Relaxed structures from a DFT study of one Sb atom on free-standing monolayer h-BN with a single B vacancy whose 3 rim atoms are replaced by O

They can include metastable forms and reference structures, such as a clean host or a free molecule. Learned potentials proposed many of the starting structures, and made any amorphous part.

A slab (B35N33O3Sb, net moment 1 μB), relaxed in r2SCAN+rVV10:
72
Lattice="14.9964 0 0 -7.4982 12.9873 0 0 0 14" pbc="T T F"
B 7.497 0 5.685
N 2.46 1.421 5.723
N 4.987 1.441 5.709
N 7.497 1.443 5.704
N 10.008 1.441 5.712
N 12.534 1.421 5.727
O -0.001 1.541 5.714
B 3.723 2.149 5.717
B 11.271 2.149 5.72
B -1.218 2.172 5.722
B 1.216 2.172 5.72
B 6.242 2.162 5.713
B 8.753 2.162 5.715
N -1.251 3.615 5.714
N 1.249 3.615 5.713
N 3.741 3.598 5.717
N 6.246 3.606 5.727
N 8.748 3.606 5.728
N 11.253 3.598 5.718
B -2.501 4.329 5.713
B -0.001 4.336 5.707
B 2.498 4.329 5.712
B 4.994 4.323 5.726
B 7.497 4.326 5.739
B 10.001 4.323 5.726
N -2.502 5.772 5.703
N -0.001 5.776 5.693
N 2.499 5.772 5.703
N 4.999 5.77 5.731
N 9.996 5.77 5.73
B -1.252 6.494 5.689
B 1.249 6.494 5.689
B 3.748 6.491 5.714
B 11.246 6.491 5.714
N -3.75 7.933 5.703
N -1.251 7.935 5.671
N 1.248 7.935 5.672
N 3.747 7.933 5.704
B -4.993 8.657 5.742
B -2.498 8.656 5.679
B -0.001 8.657 5.665
B 2.496 8.656 5.68
B 4.99 8.657 5.743
N -4.984 10.093 5.725
N -2.494 10.097 5.667
N -0.001 10.099 5.659
N 2.491 10.097 5.669
N 4.981 10.093 5.726
B -3.738 10.818 5.698
B -1.248 10.822 5.666
B 1.245 10.822 5.667
B 3.735 10.817 5.701
N -3.741 12.261 5.712
N -1.249 12.265 5.677
N 1.247 12.265 5.678
N 3.739 12.261 5.717
B -5.003 12.958 5.744
B -2.498 12.986 5.699
B 2.495 12.986 5.702
N 7.497 5.773 5.759
B 6.248 6.494 5.759
B 8.746 6.494 5.758
N 6.25 7.946 5.787
N 8.743 7.946 5.785
O -6.158 12.22 5.797
O 6.156 12.219 5.805
B 5.001 12.958 5.75
B 7.497 8.658 5.859
B -6.19 10.857 5.887
B 6.187 10.857 5.891
N 7.497 10.151 5.986
Sb 7.505 10.367 8.341

A slab (B35N33O3Sb, net moment 1 μB), relaxed in r2SCAN+rVV10:
72
Lattice="14.9964 0 0 -7.4982 12.9873 0 0 0 14" pbc="T T F"
B 4.999 0 5.407
B 7.497 0.001 5.414
B 9.994 -0.001 5.408
N 2.458 1.42 5.386
N 4.986 1.441 5.406
N 7.497 1.444 5.412
N 10.008 1.441 5.406
N 12.535 1.42 5.387
O -0.002 1.544 5.36
B 3.722 2.15 5.4
B 11.271 2.15 5.401
B -1.22 2.174 5.382
B 1.216 2.174 5.382
B 6.241 2.163 5.41
B 8.752 2.163 5.41
N -1.251 3.616 5.399
N 1.248 3.616 5.399
N 3.74 3.598 5.406
N 6.245 3.607 5.411
N 8.748 3.607 5.411
N 11.253 3.598 5.407
B -2.501 4.331 5.408
B -0.001 4.338 5.404
B 2.498 4.331 5.408
B 4.993 4.325 5.41
B 7.497 4.329 5.412
B 10 4.325 5.411
N -2.502 5.773 5.414
N -0.002 5.777 5.414
N 2.499 5.773 5.415
N 4.998 5.772 5.412
N 7.497 5.774 5.411
N 9.995 5.772 5.413
B -1.252 6.495 5.417
B 1.249 6.495 5.417
B 3.748 6.493 5.415
B 6.249 6.499 5.411
B 8.744 6.499 5.411
B 11.245 6.493 5.414
N -3.75 7.935 5.414
N -1.251 7.937 5.419
N 1.248 7.937 5.42
N 3.747 7.935 5.415
N 6.251 7.948 5.407
N 8.742 7.948 5.407
B -4.999 8.657 5.408
B -2.5 8.657 5.417
B -0.002 8.658 5.42
B 2.497 8.656 5.417
B 4.996 8.657 5.408
B 7.497 8.688 5.401
N -4.993 10.097 5.399
N -2.497 10.099 5.414
N -0.002 10.101 5.42
N 2.494 10.099 5.415
N 4.99 10.097 5.401
N 7.497 10.147 5.388
B -6.226 10.845 5.382
B -3.743 10.819 5.404
B -1.25 10.823 5.416
B 1.246 10.823 5.417
B 3.74 10.818 5.406
B 6.222 10.845 5.386
O -6.163 12.215 5.361
O 6.16 12.216 5.369
N -3.743 12.262 5.399
N -1.25 12.266 5.414
N 1.247 12.266 5.414
N 3.74 12.262 5.4
B -5.008 12.955 5.382
B 5.005 12.955 5.386
Sb 0.016 0.012 8.64

A slab (B35N33O3Sb, net moment 1 μB), relaxed in r2SCAN+rVV10:
72
Lattice="14.9964 0 0 -7.4982 12.9873 0 0 0 14" pbc="T T F"
Sb 7.485 12.956 5.36
N 2.458 1.388 8.615
N 4.986 1.41 8.596
N 7.497 1.412 8.59
N 10.008 1.41 8.596
N 12.536 1.388 8.616
O -0.001 1.512 8.638
B -1.219 2.143 8.619
B 1.217 2.143 8.619
B 3.722 2.118 8.601
B 6.242 2.132 8.592
B 8.753 2.132 8.592
B 11.272 2.118 8.602
N -1.251 3.584 8.602
N 1.249 3.584 8.602
N 3.741 3.567 8.596
N 6.245 3.575 8.592
N 8.749 3.575 8.592
N 11.254 3.567 8.596
B -0.001 4.306 8.596
B 2.499 4.299 8.594
B 4.994 4.293 8.593
B 7.497 4.297 8.592
B 10.001 4.293 8.592
B 12.496 4.299 8.594
N -2.502 5.741 8.587
N -0.001 5.745 8.586
N 2.499 5.741 8.587
N 4.999 5.74 8.591
N 7.497 5.743 8.593
N 9.996 5.74 8.59
B -1.252 6.463 8.584
B 1.25 6.463 8.584
B 3.749 6.461 8.588
B 6.249 6.468 8.593
B 8.745 6.468 8.592
B 11.245 6.461 8.587
N -3.75 7.904 8.587
N -1.251 7.905 8.58
N 1.249 7.905 8.581
N 3.748 7.904 8.587
N 6.252 7.916 8.597
N 8.742 7.916 8.596
B -2.5 8.625 8.583
B -0.001 8.626 8.58
B 2.498 8.625 8.584
B 4.996 8.625 8.595
B 9.998 8.625 8.594
B 7.497 8.656 8.602
N -4.993 10.065 8.602
N -2.496 10.067 8.585
N -0.001 10.069 8.58
N 2.494 10.067 8.586
N 4.99 10.065 8.603
N 7.497 10.116 8.616
B -6.225 10.814 8.619
B -3.743 10.787 8.596
B -1.249 10.791 8.583
B 1.247 10.791 8.584
B 3.741 10.787 8.597
B 6.223 10.814 8.62
O -6.163 12.184 8.637
N -3.743 12.23 8.601
N -1.249 12.235 8.586
N 1.247 12.235 8.587
N 3.741 12.23 8.602
O 6.16 12.184 8.64
B -5.008 12.923 8.618
B 5.005 12.923 8.619
B -2.499 12.955 8.593
B -0.001 12.957 8.587
B 2.497 12.955 8.594
